Relaxed crystal structures

InMo3Se3 (P63/m), relaxed in r2SCANh:
{"group": "P6_3/m", "cell": {"a": 9.063, "c": 4.479}, "sites": [["In", "2c", "1/3", "2/3", 0.25], ["Mo", "6h", 0.0314, 0.1805, 0.25], ["Se", "6h", 0.3622, 0.2971, 0.25]]}

MoSe (P63/m), relaxed in r2SCAN:
{"group": "P6_3/m", "cell": {"a": 8.723, "c": 4.415}, "sites": [["Mo", "6h", 0.0588, 0.2018, 0.25], ["Se", "6h", 0.3883, 0.2756, 0.25]]}

K2Mo9Se9 (P63/m), relaxed in r2SCAN:
{"group": "P6_3/m", "cell": {"a": 9.191, "c": 13.479}, "sites": [["K", "4f", "1/3", "2/3", 0.5763], ["Mo", "6h", 0.0333, 0.18, 0.25], ["Mo", "12i", 0.032, 0.1788, 0.5839], ["Se", "6h", 0.3571, 0.291, 0.25], ["Se", "12i", 0.3566, 0.2924, 0.583]]}

Mo2TcSe3 (P21/m), relaxed in r2SCAN:
{"group": "P2_1/m", "cell": {"a": 8.646, "b": 4.435, "c": 8.742, "beta": 119.57}, "sites": [["Tc", "2e", 0.0537, 0.25, 0.195], ["Mo", "2e", 0.8045, 0.25, 0.8588], ["Mo", "2e", 0.1412, 0.25, 0.9439], ["Se", "2e", 0.3806, 0.25, 0.2751], ["Se", "2e", 0.7249, 0.25, 0.109], ["Se", "2e", 0.8954, 0.25, 0.6177]]}
